Relaxed structures: Pnma NiGe(011) on P-3m1 CaMg2N2(10-11)

2 cells of NiGe(011) on 3 of CaMg2N2(10-11), with [1-11] along [1-10-1]; the film is strained by +0.8% and −0.6% in the plane and +0.3% along its normal. The learned potential PET-MAD placed the film on the substrate, for up to three pairs of terminations. DFT then relaxed up to 6 Å on each side of the interface, with the rest of the substrate held and the rest of the film rigid, and the same atoms of each slab alone.

The interface (21 Ca, 32 Ge, 42 Mg, 42 N and 32 Ni atoms), relaxed in r2SCAN+rVV10:
169
Lattice="-5.2847 -6.768 0 5.2847 -6.768 0 0 0 43.2" pbc="T T F"
Mg -0.004 -11.191 6.62
Mg -1.765 -4.423 6.62
Mg 1.758 -4.423 6.62
N -1.764 -10.236 7.156
N 1.759 -10.236 7.156
N -0.002 -3.468 7.156
Ca -3.519 -8.189 7.259
Ca 0.004 -8.189 7.259
Ca 3.527 -8.189 7.259
N -0.003 -13.154 7.591
N -1.765 -6.386 7.591
N 1.759 -6.386 7.591
Mg -3.527 -5.447 8.25
Mg -0.004 -5.446 8.25
Mg 3.519 -5.446 8.25
Mg -1.762 -9.741 9.205
Mg 1.762 -9.741 9.205
Mg 0 -2.973 9.205
N -3.523 -8.79 9.871
N 0 -8.79 9.871
N 3.524 -8.79 9.871
Ca -1.762 -6.901 10.073
Ca 1.761 -6.901 10.073
Ca -0.001 -0.133 10.073
N -3.523 -4.982 10.285
N 0 -4.982 10.285
N 3.523 -4.982 10.285
Mg 0 -10.79 10.905
Mg -1.762 -4.022 10.905
Mg 1.761 -4.022 10.905
Mg -3.523 -8.36 11.951
Mg 0 -8.36 11.951
Mg 3.523 -8.36 11.951
N -1.762 -7.403 12.607
N 1.762 -7.403 12.607
N 0 -0.635 12.607
Ca -3.523 -5.502 12.786
Ca 0 -5.502 12.786
Ca 3.523 -5.502 12.786
N 0 -10.368 12.965
N -1.762 -3.6 12.965
N 1.762 -3.6 12.965
Mg -1.762 -9.412 13.621
Mg 1.762 -9.412 13.621
Mg 0 -2.644 13.621
Mg -1.762 -6.985 14.675
Mg 1.762 -6.985 14.675
Mg 0 -0.217 14.675
N -3.523 -6.028 15.331
N 0 -6.028 15.331
N 3.523 -6.028 15.331
Ca 0 -10.894 15.51
Ca -1.762 -4.127 15.51
Ca 1.762 -4.126 15.51
N -1.762 -8.993 15.689
N 1.762 -8.993 15.689
N 0 -2.225 15.689
Mg -3.523 -8.036 16.345
Mg 0 -8.036 16.345
Mg 3.523 -8.036 16.345
Mg -3.523 -5.609 17.398
Mg 0 -5.609 17.398
Mg 3.523 -5.609 17.398
N 0 -11.42 18.054
N -1.762 -4.652 18.054
N 1.762 -4.652 18.054
Ca -1.762 -9.519 18.233
Ca 1.762 -9.519 18.233
Ca 0 -2.751 18.233
N -3.523 -7.617 18.412
N 0 -7.617 18.412
N 3.523 -7.617 18.412
Mg 0 -13.429 19.068
Mg -1.762 -6.661 19.068
Mg 1.762 -6.661 19.068
Mg 0.04 -10.991 20.113
Mg 1.73 -4.234 20.124
Mg -1.77 -4.262 20.165
N -1.786 -10.006 20.655
N 1.774 -10.071 20.779
Ca -3.543 -8.082 20.898
Ca 0.017 -8.098 20.922
N 0.021 -3.299 20.874
Ca 3.557 -8.183 20.97
N 0.032 -13.046 21.126
N 1.745 -6.244 21.139
N -1.781 -6.24 21.178
Mg 3.542 -5.317 21.679
Mg -3.539 -5.342 21.907
Mg -0.014 -5.323 21.87
Mg -1.736 -9.588 22.643
Mg 1.76 -9.616 22.802
Mg 0.026 -2.83 22.939
N -0.016 -8.573 23.28
N 3.533 -8.649 23.37
N 3.651 -4.75 23.589
Ca 1.811 -6.903 23.664
N -3.482 -8.706 23.785
Ca 5.015 -6.714 23.914
N 0.074 -4.864 24.043
N -3.594 -4.714 23.999
Ca -1.622 -6.895 24.064
Mg 2.067 -3.991 24.445
Mg -0.201 -10.318 24.473
Mg -1.782 -3.509 24.795
Ge -3.755 -8.524 25.77
Ge 1.325 -11.819 25.91
Ge 0.503 -5.191 25.987
Ge 1.51 -8.505 26.144
Ni 2.38 -6.432 26.832
Ni -2.701 -6.646 26.904
Ni -0.1 -3.078 26.93
Ni 0.048 -0.305 26.919
Ni -0.067 -9.94 26.976
Ni 2.378 -3.785 27.007
Ni -0.168 -7.155 27.131
Ni -2.75 -3.638 27.313
Ge -1.133 -11.941 27.721
Ge -1.807 -8.641 27.825
Ge 3.599 -8.364 27.79
Ge -1.165 -5.156 27.942
Ge -3.799 -6.976 28.93
Ge 1.473 -6.978 28.921
Ge 0.871 -10.377 29.027
Ge 0.927 -3.587 28.962
Ni -0.183 -8.383 29.718
Ni 2.571 -5.016 29.678
Ni -0.157 -1.613 29.706
Ni -2.722 -4.985 29.755
Ni -0.123 -12.346 29.983
Ni -2.776 -8.951 30.032
Ni 2.529 -8.948 29.955
Ni -0.098 -5.568 30.029
Ge 3.529 -6.98 30.842
Ge -1.149 -10.373 30.86
Ge -1.757 -6.969 30.864
Ge -1.127 -3.574 30.865
Ge 0.904 -8.673 31.831
Ge -3.79 -5.29 31.831
Ge 1.495 -5.29 31.831
Ge 0.904 -1.905 31.831
Ni 2.537 -10.096 32.658
Ni -0.138 -6.712 32.658
Ni 5.147 -6.712 32.658
Ni 2.537 -3.328 32.658
Ni -0.065 -10.62 32.98
Ni -2.818 -7.235 32.982
Ni 2.466 -7.235 32.982
Ni -0.065 -3.852 32.98
Ge -1.167 -8.661 33.748
Ge -1.718 -5.276 33.747
Ge 3.567 -5.276 33.747
Ge -1.167 -1.892 33.748
Ge 1.514 -10.452 34.855
Ge -4.399 -7.067 34.857
Ge 0.886 -7.067 34.857
Ge 1.514 -3.684 34.855
Ni -0.194 -11.838 35.571
Ni -2.691 -8.454 35.571
Ni 2.594 -8.454 35.571
Ni -0.194 -5.07 35.571
Ni -0.145 -9.09 35.781
Ni -2.737 -5.707 35.781
Ni 2.547 -5.707 35.781
Ni -0.145 -2.322 35.781
Ge -1.82 -10.462 36.623
Ge -1.063 -7.079 36.622
Ge 4.221 -7.079 36.622
Ge -1.82 -3.694 36.623

The strained slab of Pnma NiGe(011) alone (32 Ge and 32 Ni atoms), relaxed in r2SCAN+rVV10:
64
Lattice="-5.2847 -6.768 0 5.2847 -6.768 0 0 0 24" pbc="T T F"
Ge 0.831 -11.905 6.657
Ge -3.688 -8.521 6.657
Ge 1.597 -8.521 6.657
Ge 0.832 -5.137 6.657
Ni -0.067 -9.898 7.564
Ni -2.789 -6.514 7.564
Ni 2.495 -6.514 7.564
Ni -0.067 -3.13 7.564
Ni -0.031 -7.165 7.768
Ni -2.825 -3.781 7.768
Ni 2.46 -3.781 7.768
Ni -0.031 -0.397 7.768
Ge -1.113 -11.934 8.47
Ge -1.743 -8.55 8.47
Ge 3.542 -8.55 8.471
Ge -1.113 -5.166 8.47
Ge 0.935 -10.341 9.597
Ge -3.791 -6.957 9.597
Ge 1.494 -6.957 9.597
Ge 0.935 -3.573 9.597
Ni -0.155 -8.371 10.37
Ni -2.701 -4.987 10.37
Ni 2.583 -4.987 10.37
Ni -0.155 -1.603 10.37
Ni -0.099 -12.307 10.662
Ni -2.758 -8.923 10.662
Ni 2.527 -8.923 10.662
Ni -0.099 -5.539 10.662
Ge -1.119 -10.332 11.507
Ge -1.738 -6.948 11.508
Ge 3.547 -6.948 11.508
Ge -1.119 -3.564 11.507
Ge 0.919 -8.652 12.484
Ge -3.775 -5.269 12.484
Ge 1.51 -5.269 12.484
Ge 0.919 -1.884 12.484
Ni 2.552 -10.075 13.311
Ni -0.123 -6.692 13.311
Ni 5.162 -6.692 13.311
Ni 2.552 -3.307 13.311
Ni -0.05 -10.599 13.633
Ni -2.804 -7.215 13.635
Ni 2.481 -7.215 13.635
Ni -0.051 -3.831 13.633
Ge -1.152 -8.64 14.401
Ge -1.703 -5.256 14.4
Ge 3.582 -5.256 14.4
Ge -1.152 -1.872 14.401
Ge 1.529 -10.431 15.509
Ge -4.384 -7.046 15.51
Ge 0.901 -7.046 15.51
Ge 1.528 -3.663 15.509
Ni -0.179 -11.817 16.224
Ni -2.676 -8.434 16.224
Ni 2.609 -8.434 16.224
Ni -0.179 -5.049 16.224
Ni -0.13 -9.07 16.434
Ni -2.723 -5.686 16.434
Ni 2.562 -5.686 16.434
Ni -0.13 -2.302 16.434
Ge -1.805 -10.441 17.276
Ge -1.048 -7.059 17.275
Ge 4.236 -7.059 17.275
Ge -1.805 -3.674 17.276
